Relaxed structures from a DFT study of an O vacancy holding one H in amorphous InGaZnO4 (cooled at 3 K/ps)

They can include metastable forms and reference structures, such as a clean host or a free molecule. Learned potentials proposed many of the starting structures, and made any amorphous part.

A periodic cell (24 Ga, 1 H, 24 In, 95 O and 24 Zn atoms, charge +1), relaxed in r2SCAN:
168
Lattice="12.7568 0 0 0 12.7568 0 0 0 12.7568" pbc="T T T"
Zn 2.57 10.679 0.1
O 9.683 1.163 0.175
O 12.365 8.262 0.161
O 4.928 3.921 0.325
O 4.782 10.361 0.349
O 2.504 8.639 0.428
Ga 8.579 9.013 0.399
O 9.866 10.434 0.371
O 1.647 5.387 0.617
O 5.199 7.35 0.562
O 9.496 7.415 0.672
O 5.155 0.74 0.766
Zn 12.49 4.779 0.91
Ga 4.227 8.752 1.108
Zn 5.226 5.597 1.235
In 11.866 10.147 1.194
Ga 8.423 4.309 1.302
In 6.258 11.64 1.283
Zn 5.802 2.528 1.393
O 11.923 3.011 1.38
O 2.357 2.257 1.463
In 1.136 7.405 1.489
Zn 0.467 1.444 1.774
O 7.109 5.478 1.765
O 2.402 11.829 1.779
O 7.664 2.699 1.927
O 7.665 9.69 1.885
Zn 9.021 1.205 1.98
Zn 2.489 4.318 2.054
O 12.194 6.182 2.218
O 11.303 11.923 2.291
O 7.913 12.424 2.397
In 3.653 0.695 2.532
O 9.752 4.758 2.484
O 0.543 9.245 2.603
In 10.24 6.9 2.689
In 9.357 10.923 2.696
O 10.612 9.151 2.802
O 4.133 5.211 2.876
O 3.814 8.989 2.946
O 4.917 2.317 3.128
O 5.118 11.976 3.087
In 11.12 3.273 3.31
O 2.044 6.787 3.279
In 1.977 10.547 3.359
Ga 7.087 6.014 3.531
O 12.68 1.356 3.584
O 1.323 3.852 3.577
Zn 7.203 8.723 3.57
O 9.621 1.915 3.742
Ga 3.867 7.121 3.664
O 5.774 7.303 3.682
O 8.474 7.205 3.784
Zn 7.748 2.769 3.938
Ga 4.758 3.873 4.018
Ga 12.018 9.247 4.059
Zn 4.83 10.282 4.112
Zn 6.795 12.346 4.078
Ga 11.719 12.448 4.09
In 0.498 5.713 4.279
O 6.589 4.364 4.384
O 2.652 0.952 4.491
O 0.125 10.98 4.53
Ga 1.333 2.287 4.554
O 11.956 7.369 4.555
O 6.731 10.369 4.564
O 9.879 11.731 4.58
O 11.647 4.45 4.887
O 7.346 1.176 5.005
O 3.139 10.646 5.099
O 3.597 3.885 5.448
O 3.647 7.094 5.506
In 9.363 0.813 5.704
O 11.095 9.442 5.719
O 11.437 0.609 5.782
O 8.769 3.453 6.247
Zn 10.33 4.744 6.198
Ga 3.08 5.505 6.244
Ga 11.166 7.667 6.188
In 3.002 12.482 6.231
O 0.892 2.495 6.341
Zn 9.636 10.62 6.328
Zn 6.986 4.378 6.386
O 9.739 6.565 6.391
O 1.252 5.647 6.462
O 5.21 12.215 6.53
Zn 6.292 1.094 6.585
O 6.934 6.265 6.589
O 1.083 8.858 6.621
O 5.168 9.02 6.748
In 6.632 10.448 6.729
Zn 5.269 7.137 6.81
In 3.117 9.15 6.772
O 8.329 9.202 6.838
In 12.682 10.536 6.847
O 8.199 12.023 6.811
Ga 12.703 1.033 7.02
Ga 8.248 7.403 7.044
O 1.047 12.302 7.002
Zn 3.843 2.794 7.066
O 5.85 2.957 7.128
Zn 0.669 4.025 7.573
O 4.371 5.536 7.572
O 10.918 11.134 7.81
O 3.431 1.075 7.948
O 11.74 7.618 7.906
O 9.762 1.331 7.989
Ga 9.293 3.117 8.012
O 10.788 4.155 8.13
O 3.211 10.966 8.112
In 0.941 7.139 8.187
O 2.916 7.74 8.341
O 2.581 3.64 8.396
O 6.539 0.938 8.663
In 4.864 12.271 8.675
O 12.582 1.598 8.765
In 8.253 12.398 8.851
Ga 6.396 2.753 8.959
O 8.366 7.454 8.953
O 6.653 10.802 8.989
O 7.965 3.736 9.138
Ga 3.793 4.869 9.147
Zn 10.352 7.489 9.147
O 0.291 5.117 9.18
O 0.267 10.302 9.3
Ga 1.971 11.083 9.444
In 2.044 1.877 9.508
Ga 10.89 1.259 9.601
Ga 11.076 10.599 9.556
Zn 8.035 9.262 9.652
O 5.076 3.711 9.785
Ga 11.395 4.545 9.94
Zn 8.164 5.617 9.925
O 9.224 10.81 9.98
O 10.078 5.907 10.31
O 1.624 12.684 10.279
O 9.057 0.819 10.387
O 1.185 7.371 10.436
In 3.281 7.978 10.38
O 5.214 8.542 10.525
O 11.069 8.829 10.489
O 3.406 5.804 10.647
O 11.369 12.345 10.616
O 10.897 2.838 10.673
O 4.815 12.181 10.724
O 2.499 9.99 10.876
O 1.349 3.228 11.103
In 1.385 5.332 11.182
O 6.784 5.547 11.242
In 0.434 9.138 11.155
In 5.878 10.401 11.175
O 3.49 1.764 11.273
O 6.515 2.264 11.371
Ga 5.739 4.052 11.479
Ga 0.253 12.457 11.48
O 7.595 8.852 11.613
Ga 5.094 0.965 11.69
Zn 8.443 2.156 11.678
Zn 6.248 7.343 11.676
O 12.052 5.28 11.807
In 9.3 12.021 11.861
In 10.904 7.052 11.965
O 7.229 11.732 12.18
Ga 2.13 2.217 12.403
O 0.419 10.9 12.444
Zn 11.331 2.237 12.468
H 8.767 3.912 12.518
O 0.409 1.142 12.595

A periodic cell (24 Ga, 1 H, 24 In, 95 O and 24 Zn atoms, charge +1), relaxed in HSE06:
168
Lattice="12.7568 0 0 0 12.7568 0 0 0 12.7568" pbc="T T T"
Zn 2.553 10.671 0.126
O 9.672 1.151 0.169
O 12.374 8.267 0.156
O 4.949 3.923 0.305
Ga 8.587 9.026 0.392
O 4.799 10.359 0.366
O 9.878 10.437 0.356
O 2.499 8.653 0.463
O 1.629 5.402 0.619
O 5.179 7.349 0.564
O 9.51 7.428 0.641
O 5.154 0.738 0.761
Zn 12.471 4.801 0.91
Ga 4.227 8.756 1.117
Zn 5.217 5.593 1.228
In 11.867 10.139 1.19
Ga 8.412 4.295 1.293
In 6.256 11.658 1.28
Zn 5.79 2.528 1.394
O 11.912 3.024 1.386
O 2.359 2.257 1.457
In 1.132 7.411 1.5
O 7.106 5.468 1.748
Zn 0.474 1.486 1.775
O 2.419 11.825 1.812
O 7.658 2.696 1.937
O 7.701 9.681 1.898
Zn 9.004 1.2 1.978
Zn 2.472 4.341 2.066
O 12.179 6.204 2.225
O 11.299 11.893 2.296
O 9.754 4.761 2.444
O 7.921 12.403 2.391
In 3.656 0.695 2.548
In 10.219 6.9 2.643
O 0.546 9.253 2.603
In 9.37 10.912 2.689
O 10.619 9.135 2.792
O 4.135 5.209 2.875
O 3.819 8.982 2.955
O 4.904 2.321 3.127
O 5.13 11.989 3.081
In 11.095 3.29 3.301
O 2.047 6.765 3.269
In 1.966 10.55 3.371
Ga 7.082 6.008 3.505
O 12.684 1.34 3.582
O 1.317 3.85 3.587
Zn 7.204 8.715 3.572
O 9.629 1.915 3.739
Ga 3.868 7.122 3.667
O 5.777 7.293 3.672
O 8.477 7.183 3.756
Zn 7.753 2.762 3.951
Ga 4.757 3.877 4.016
Ga 12.018 9.236 4.05
Zn 4.815 10.303 4.105
Zn 6.816 12.325 4.075
Ga 11.72 12.44 4.084
In 0.493 5.71 4.277
O 6.589 4.368 4.377
O 2.657 0.961 4.503
O 0.12 10.972 4.524
Ga 1.32 2.279 4.553
O 12.016 7.384 4.584
O 6.712 10.358 4.574
O 9.874 11.72 4.572
O 11.627 4.468 4.861
O 7.365 1.159 5.012
O 3.128 10.659 5.103
O 3.609 3.896 5.45
O 3.655 7.09 5.503
In 9.37 0.781 5.698
O 11.101 9.44 5.71
O 11.432 0.593 5.78
O 8.764 3.476 6.247
Zn 10.327 4.758 6.198
Ga 3.083 5.51 6.24
Ga 11.182 7.672 6.186
In 2.998 12.488 6.236
O 0.869 2.498 6.332
Zn 9.634 10.602 6.332
Zn 6.983 4.391 6.38
O 9.745 6.587 6.381
O 1.261 5.649 6.466
O 5.206 12.208 6.545
Zn 6.303 1.08 6.588
O 6.927 6.271 6.646
O 1.097 8.893 6.662
In 6.625 10.442 6.734
Zn 5.255 7.14 6.835
O 5.156 9.028 6.78
In 3.119 9.178 6.796
O 8.308 9.197 6.806
In 12.682 10.548 6.823
O 8.203 12.016 6.822
Ga 12.699 1.033 7.013
Ga 8.254 7.407 7.049
O 1.042 12.306 6.976
Zn 3.842 2.796 7.066
O 5.85 2.95 7.117
Zn 0.687 4.03 7.577
O 4.345 5.535 7.587
O 10.933 11.102 7.807
O 3.429 1.069 7.946
O 11.758 7.59 7.896
O 9.764 1.336 7.987
Ga 9.29 3.115 7.999
O 10.779 4.155 8.128
O 3.205 10.981 8.132
In 0.951 7.143 8.187
O 2.913 7.75 8.339
O 2.58 3.618 8.406
O 6.54 0.939 8.661
In 4.864 12.274 8.675
O 12.585 1.584 8.759
Ga 6.394 2.756 8.938
O 8.393 7.473 8.949
In 8.243 12.391 8.854
O 6.659 10.804 8.993
O 7.961 3.73 9.125
Zn 10.375 7.485 9.144
Ga 3.784 4.851 9.157
O 0.289 5.116 9.188
O 0.265 10.319 9.341
In 2.045 1.868 9.515
Ga 1.972 11.081 9.468
Ga 10.892 1.261 9.595
Ga 11.088 10.605 9.559
Zn 8.036 9.268 9.672
O 5.082 3.707 9.783
Ga 11.393 4.541 9.934
Zn 8.174 5.622 9.915
O 9.236 10.815 9.978
O 10.088 5.906 10.309
O 1.62 12.686 10.287
O 9.057 0.802 10.378
O 1.189 7.379 10.434
In 3.281 7.976 10.363
O 5.197 8.555 10.546
O 11.079 8.823 10.488
O 3.381 5.807 10.632
O 11.37 12.355 10.615
O 10.902 2.834 10.668
O 4.841 12.186 10.716
O 2.498 9.978 10.886
O 1.371 3.237 11.102
In 1.374 5.338 11.185
O 6.784 5.554 11.222
In 0.442 9.139 11.16
In 5.87 10.404 11.19
O 3.477 1.744 11.275
O 6.51 2.255 11.374
Ga 5.766 4.048 11.467
Ga 0.248 12.458 11.482
O 7.587 8.858 11.621
Ga 5.085 0.968 11.689
Zn 8.435 2.137 11.661
Zn 6.238 7.347 11.687
O 12.05 5.295 11.806
In 10.918 7.064 11.948
In 9.297 12.017 11.854
O 7.238 11.708 12.192
Ga 2.125 2.216 12.402
O 0.417 10.905 12.45
Zn 11.32 2.227 12.474
H 8.759 3.905 12.505
O 0.402 1.147 12.591

A periodic cell (24 Ga, 24 In, 96 O and 24 Zn atoms), relaxed in r2SCAN:
168
Lattice="12.7568 0 0 0 12.7568 0 0 0 12.7568" pbc="T T T"
Zn 2.538 10.685 0.102
O 9.598 1.132 0.219
O 12.366 8.272 0.169
O 4.826 3.909 0.375
O 2.494 8.644 0.414
Ga 8.564 9.011 0.432
O 4.778 10.365 0.356
O 9.847 10.441 0.388
O 5.17 7.351 0.521
O 1.66 5.408 0.629
O 9.498 7.416 0.668
O 5.124 0.742 0.764
Zn 12.527 4.779 0.914
Ga 4.219 8.752 1.098
Zn 5.215 5.612 1.224
In 11.857 10.158 1.19
O 11.822 3.037 1.331
Ga 8.398 4.347 1.314
In 6.236 11.649 1.299
Zn 5.765 2.526 1.409
O 2.363 2.309 1.489
In 1.136 7.417 1.498
Zn 0.302 1.435 1.691
O 7.083 5.514 1.774
O 2.394 11.815 1.768
O 7.623 2.736 1.933
O 7.665 9.695 1.922
Zn 8.96 1.227 2.009
Zn 2.521 4.3 2.039
O 12.192 6.183 2.216
O 11.305 11.94 2.279
O 7.872 12.438 2.425
In 3.595 0.729 2.511
O 9.719 4.785 2.522
O 0.536 9.257 2.602
In 10.242 6.912 2.696
In 9.343 10.947 2.686
O 10.607 9.169 2.806
O 4.136 5.24 2.889
O 3.795 9 2.93
O 5.062 12.026 3.074
O 4.904 2.323 3.157
In 11.092 3.304 3.307
O 2.041 6.816 3.293
In 1.955 10.573 3.361
O 12.631 1.399 3.537
Ga 7.071 6.052 3.542
O 1.32 3.878 3.565
Ga 3.869 7.146 3.668
O 5.773 7.349 3.705
Zn 7.251 8.772 3.697
O 9.588 1.95 3.759
O 8.474 7.222 3.773
Zn 7.728 2.805 3.952
Ga 4.763 3.895 4.022
Ga 12.015 9.259 4.059
Zn 4.786 10.315 4.066
Zn 6.72 12.412 4.084
Ga 11.709 12.466 4.079
In 0.496 5.723 4.276
O 6.587 4.393 4.402
O 2.6 0.945 4.469
Ga 1.301 2.298 4.511
O 11.955 7.378 4.546
O 6.652 10.444 4.531
O 0.115 11.004 4.521
O 9.881 11.754 4.566
O 11.638 4.462 4.892
O 7.33 1.209 5.023
O 3.121 10.658 5.1
O 3.615 3.904 5.461
O 3.649 7.131 5.513
In 9.356 0.828 5.711
O 11.127 9.447 5.73
O 11.435 0.63 5.769
Zn 10.309 4.754 6.203
Ga 3.089 5.531 6.234
Ga 11.178 7.664 6.192
In 2.994 12.502 6.225
O 0.884 2.508 6.305
O 8.75 3.462 6.309
Zn 9.627 10.609 6.284
Zn 6.981 4.413 6.426
O 1.261 5.663 6.446
O 9.739 6.579 6.358
O 8.264 9.184 6.37
O 5.207 12.246 6.516
Zn 6.293 1.129 6.615
O 6.946 6.298 6.557
O 1.081 8.866 6.624
In 6.635 10.47 6.697
Zn 5.293 7.167 6.816
O 5.166 9.047 6.801
In 3.116 9.155 6.771
O 8.213 12.033 6.814
In 12.675 10.542 6.866
Ga 12.705 1.053 7.006
Ga 8.255 7.47 6.98
O 1.035 12.311 6.987
Zn 3.869 2.813 7.082
O 5.873 2.984 7.189
Zn 0.684 4.034 7.542
O 4.375 5.571 7.565
O 10.88 11.101 7.812
O 3.434 1.088 7.942
O 11.735 7.581 7.915
O 9.798 1.329 8.002
Ga 9.307 3.118 8.062
O 10.8 4.174 8.105
O 3.205 10.977 8.099
In 0.941 7.152 8.191
O 2.579 3.659 8.377
O 2.908 7.756 8.357
O 6.534 0.924 8.674
O 12.611 1.625 8.746
In 4.87 12.258 8.662
O 8.435 7.76 8.806
In 8.287 12.433 8.853
Ga 6.398 2.732 9.04
O 6.677 10.827 8.969
Ga 3.781 4.901 9.127
Zn 10.294 7.509 9.127
O 0.33 5.14 9.158
O 8.018 3.593 9.29
O 0.267 10.303 9.273
Ga 1.969 11.092 9.436
In 2.039 1.898 9.513
Ga 10.927 1.283 9.629
Ga 11.075 10.614 9.569
Zn 8.032 9.35 9.713
O 5.041 3.73 9.768
Ga 11.438 4.584 9.887
O 9.238 10.867 10.029
O 1.613 12.691 10.244
O 10.084 5.925 10.303
O 9.066 0.853 10.409
In 3.278 7.99 10.398
O 1.19 7.375 10.455
O 5.214 8.546 10.518
O 11.079 8.842 10.493
O 10.982 2.89 10.598
O 11.391 12.371 10.603
Zn 8.433 4.997 10.716
O 3.424 5.81 10.655
O 4.773 12.141 10.711
O 2.49 10.002 10.873
O 1.389 3.253 11.113
In 0.427 9.147 11.149
In 1.399 5.339 11.196
In 5.866 10.397 11.194
O 3.475 1.762 11.263
O 6.384 2.236 11.33
O 6.703 5.48 11.355
Ga 5.577 4.029 11.502
Ga 0.263 12.488 11.482
Zn 6.259 7.322 11.631
O 7.577 8.861 11.646
Ga 5.037 0.916 11.687
Zn 8.28 2.099 11.695
O 12.065 5.297 11.809
In 9.295 12.052 11.89
In 10.918 7.069 11.959
O 7.204 11.75 12.188
Ga 2.131 2.206 12.424
O 8.96 3.878 12.372
O 0.392 10.9 12.422
Zn 10.75 2.749 12.504
O 0.608 1.065 12.633

A periodic cell (24 Ga, 1 H, 24 In, 95 O and 24 Zn atoms, net moment 1 μB), relaxed in r2SCAN:
168
Lattice="12.7568 0 0 0 12.7568 0 0 0 12.7568" pbc="T T T"
O 9.614 4.849 0.036
O 12.316 8.166 0.128
Zn 2.521 10.629 0.054
O 4.761 10.337 0.302
O 5.01 3.9 0.358
O 2.513 8.573 0.365
Ga 8.531 8.999 0.45
O 9.819 10.458 0.437
O 5.229 7.345 0.516
O 1.758 5.383 0.646
O 5.21 0.754 0.713
O 9.509 7.52 0.903
Ga 4.232 8.726 1.062
Zn 0.049 4.558 1.169
Zn 5.333 5.605 1.216
In 11.836 10.072 1.151
O 11.685 2.935 1.343
In 6.218 11.609 1.259
O 2.564 2.36 1.442
Zn 5.921 2.509 1.39
Ga 8.57 4.522 1.506
In 1.134 7.381 1.459
Zn 12.418 0.993 1.588
O 2.432 11.784 1.686
O 7.8 2.834 1.903
O 7.15 5.581 1.882
O 7.606 9.757 1.897
Zn 8.956 1.267 1.968
Zn 2.687 4.263 2.003
O 12.148 6.135 2.155
O 11.418 12.068 2.184
O 7.879 12.487 2.347
In 3.626 0.752 2.422
O 0.541 9.239 2.57
In 9.332 10.986 2.642
O 10.635 9.274 2.85
O 4.2 5.256 2.877
In 10.262 6.948 2.912
O 3.806 9.005 2.89
O 9.655 4.815 2.99
O 5.059 12.024 3.024
O 5.014 2.319 3.121
O 2.037 6.819 3.275
In 1.978 10.578 3.292
In 11.154 3.272 3.391
O 1.274 3.886 3.432
O 12.609 1.397 3.512
Ga 7.093 6.114 3.647
Ga 3.872 7.164 3.638
Zn 7.216 8.832 3.666
O 9.638 1.902 3.751
O 5.767 7.39 3.753
O 8.45 7.341 3.864
Zn 7.878 2.916 4.017
Ga 4.828 3.884 3.992
Zn 6.689 12.477 4.023
Ga 12.056 9.3 4.076
Zn 4.792 10.325 4.065
Ga 11.737 12.483 4.108
In 0.521 5.725 4.275
O 2.634 0.949 4.38
Ga 1.321 2.284 4.379
O 6.609 4.425 4.438
O 11.921 7.377 4.514
O 6.671 10.506 4.51
O 0.141 11.023 4.478
O 9.939 11.748 4.504
O 7.349 1.24 4.973
O 11.738 4.425 4.977
O 3.109 10.656 5.057
O 3.623 3.911 5.396
O 3.637 7.16 5.481
In 9.351 0.787 5.67
O 11.425 0.659 5.782
O 11.175 9.452 5.758
Zn 10.255 4.772 6.109
O 0.968 2.491 6.208
Ga 3.12 5.542 6.176
Ga 11.212 7.67 6.222
In 3.003 12.515 6.161
O 8.695 3.466 6.261
O 9.75 6.605 6.28
Zn 9.654 10.598 6.278
O 1.294 5.666 6.41
O 8.282 9.201 6.433
O 5.198 12.262 6.448
Zn 6.283 1.149 6.544
Zn 6.913 4.441 6.463
O 6.979 6.325 6.584
O 1.065 8.834 6.558
Zn 5.32 7.206 6.738
In 3.1 9.149 6.745
O 5.154 9.08 6.714
In 6.646 10.484 6.67
O 8.242 12.029 6.768
In 12.715 10.546 6.906
O 1.05 12.333 6.916
Ga 12.749 1.085 6.957
Zn 3.82 2.809 7.025
Ga 8.311 7.476 7.025
O 5.826 2.981 7.168
Zn 0.754 4.007 7.456
O 4.387 5.609 7.51
O 10.891 11.191 7.769
O 3.437 1.089 7.918
Ga 9.237 3.102 8.013
O 10.699 4.192 7.995
O 11.726 7.515 7.95
O 9.774 1.322 8.056
O 3.21 10.969 8.059
In 0.947 7.135 8.175
O 2.596 3.667 8.36
O 2.89 7.783 8.37
O 6.558 0.892 8.565
In 4.877 12.245 8.604
O 12.637 1.705 8.687
O 8.521 7.751 8.844
In 8.304 12.45 8.813
O 6.668 10.815 8.925
Ga 6.297 2.684 9.022
Ga 3.77 4.964 9.077
O 0.338 5.086 9.095
O 0.31 10.308 9.161
O 7.996 3.469 9.326
Zn 10.375 7.605 9.323
Ga 1.997 11.066 9.419
In 2.069 1.894 9.519
Ga 11.078 10.715 9.521
Ga 10.987 1.315 9.6
O 5.062 3.861 9.715
Ga 11.406 4.609 9.662
Zn 8.068 9.36 9.698
O 9.204 10.932 9.996
O 1.61 12.671 10.208
O 10.232 5.937 10.383
O 1.126 7.314 10.44
In 3.22 7.971 10.438
O 11.056 9.073 10.44
O 9.118 0.811 10.505
O 10.87 2.974 10.499
O 5.18 8.505 10.495
O 11.439 12.419 10.526
O 3.373 5.808 10.633
O 4.714 12.095 10.651
O 2.438 9.964 10.864
O 6.231 2.139 11.042
Zn 8.566 5.044 10.966
O 1.334 3.174 11.122
In 0.314 9.085 11.082
In 5.826 10.362 11.129
Zn 8.226 2.293 11.15
In 1.389 5.265 11.197
O 3.405 1.713 11.284
O 6.772 5.485 11.346
Ga 5.652 4.008 11.447
Ga 0.286 12.446 11.458
Ga 4.974 0.869 11.643
Zn 6.267 7.312 11.588
O 7.597 8.843 11.632
In 9.2 11.997 11.894
O 12.189 5.041 11.99
O 7.145 11.704 12.134
H 8.169 3.384 12.205
Zn 10.953 3.414 12.36
In 10.892 6.616 12.418
O 0.337 10.836 12.376
Ga 2.058 2.143 12.471
O 0.576 0.977 12.688

A periodic cell (24 Ga, 1 H, 24 In, 95 O and 24 Zn atoms, net moment 1 μB), relaxed in HSE06:
168
Lattice="12.7568 0 0 0 12.7568 0 0 0 12.7568" pbc="T T T"
O 9.624 4.856 0.047
O 12.326 8.165 0.126
Zn 2.5 10.619 0.081
O 5.034 3.909 0.337
O 4.773 10.336 0.32
O 2.505 8.59 0.406
O 9.829 10.46 0.424
O 5.212 7.346 0.521
Ga 8.542 9.003 0.451
O 5.212 0.753 0.706
O 1.753 5.395 0.654
O 9.53 7.527 0.892
Ga 4.23 8.731 1.073
In 11.839 10.061 1.145
Zn 0.042 4.574 1.182
Zn 5.33 5.605 1.217
In 6.218 11.622 1.258
O 2.58 2.355 1.436
Zn 5.909 2.514 1.386
O 11.681 2.942 1.356
Ga 8.573 4.516 1.507
In 1.137 7.385 1.474
Zn 12.403 0.998 1.585
O 2.442 11.782 1.718
O 7.8 2.834 1.893
O 7.154 5.574 1.868
O 7.636 9.758 1.905
Zn 8.947 1.267 1.963
Zn 2.676 4.263 2.009
O 12.144 6.154 2.158
O 11.415 12.061 2.18
O 7.885 12.473 2.343
In 3.629 0.757 2.437
O 0.54 9.244 2.572
In 9.351 10.991 2.62
O 10.639 9.278 2.836
O 4.197 5.256 2.876
In 10.259 6.945 2.902
O 3.811 8.997 2.901
O 9.659 4.816 2.979
O 5.07 12.037 3.017
O 5.007 2.333 3.119
O 2.034 6.81 3.284
In 1.96 10.582 3.305
In 11.139 3.272 3.392
O 1.269 3.885 3.438
O 12.603 1.391 3.514
Ga 7.094 6.112 3.624
Ga 3.874 7.165 3.646
O 9.636 1.901 3.747
O 5.771 7.381 3.74
Zn 7.216 8.825 3.661
O 8.455 7.326 3.85
Zn 7.873 2.908 4.022
Ga 4.829 3.895 3.994
Zn 6.71 12.45 4.022
Ga 12.048 9.301 4.07
Zn 4.776 10.345 4.056
Ga 11.734 12.477 4.102
In 0.514 5.725 4.274
O 2.638 0.962 4.388
Ga 1.309 2.281 4.377
O 6.611 4.434 4.434
O 11.917 7.378 4.511
O 6.652 10.492 4.522
O 0.133 11.02 4.462
O 9.936 11.738 4.489
O 7.36 1.224 4.978
O 11.724 4.438 4.953
O 3.099 10.672 5.055
O 3.634 3.926 5.401
O 3.649 7.157 5.484
In 9.35 0.754 5.648
O 11.412 0.651 5.776
O 11.185 9.451 5.754
Zn 10.253 4.782 6.111
O 0.942 2.49 6.199
Ga 3.117 5.549 6.174
Ga 11.211 7.674 6.215
In 2.997 12.52 6.164
O 8.693 3.479 6.255
O 9.749 6.617 6.288
Zn 9.652 10.581 6.286
O 1.294 5.666 6.408
O 8.269 9.198 6.436
Zn 6.287 1.136 6.545
Zn 6.92 4.448 6.462
O 5.191 12.255 6.457
O 6.966 6.33 6.65
O 1.077 8.854 6.562
O 5.141 9.085 6.746
In 6.639 10.473 6.674
Zn 5.303 7.207 6.786
In 3.099 9.169 6.752
O 8.245 12.025 6.772
Ga 12.741 1.079 6.948
In 12.719 10.541 6.915
O 1.041 12.329 6.885
Zn 3.82 2.81 7.026
Ga 8.311 7.477 7.041
O 5.822 2.973 7.159
Zn 0.766 4.005 7.458
O 4.348 5.611 7.533
O 10.902 11.166 7.767
O 3.432 1.08 7.911
O 11.741 7.507 7.935
Ga 9.237 3.089 7.995
O 10.691 4.185 7.991
O 9.776 1.317 8.062
O 3.203 10.976 8.072
In 0.949 7.13 8.173
O 2.59 3.641 8.371
O 2.872 7.799 8.361
O 6.553 0.885 8.566
In 4.877 12.238 8.599
O 12.641 1.689 8.68
O 8.553 7.776 8.845
In 8.299 12.449 8.81
O 6.672 10.817 8.921
Ga 6.292 2.679 9.005
Ga 3.757 4.936 9.091
O 0.333 5.085 9.1
O 0.315 10.317 9.167
O 7.987 3.448 9.293
Zn 10.401 7.608 9.324
Ga 1.999 11.06 9.436
In 2.067 1.881 9.525
Ga 11.086 10.725 9.524
Ga 10.99 1.315 9.595
Ga 11.4 4.603 9.65
O 5.064 3.851 9.718
Zn 8.065 9.368 9.71
O 9.21 10.941 9.99
O 1.606 12.666 10.213
O 10.256 5.939 10.395
O 1.127 7.318 10.437
In 3.217 7.97 10.407
O 11.074 9.084 10.435
O 9.12 0.795 10.506
O 10.879 2.972 10.495
O 5.163 8.521 10.512
O 11.447 12.425 10.518
O 3.346 5.815 10.615
O 4.74 12.1 10.642
O 2.43 9.948 10.872
O 6.233 2.138 11.042
Zn 8.58 5.065 10.993
Zn 8.226 2.296 11.103
O 1.362 3.181 11.126
In 0.317 9.083 11.081
In 5.813 10.364 11.146
In 1.383 5.268 11.206
O 3.394 1.684 11.281
O 6.776 5.504 11.313
Ga 5.692 4.011 11.435
Ga 0.282 12.445 11.46
Ga 4.975 0.873 11.639
Zn 6.255 7.325 11.601
O 7.593 8.849 11.643
In 9.185 11.987 11.886
O 12.197 5.044 12.009
H 8.181 3.424 12.149
O 7.145 11.683 12.145
Zn 10.959 3.424 12.359
In 10.91 6.614 12.427
O 0.333 10.835 12.377
Ga 2.062 2.134 12.472
O 0.577 0.975 12.688
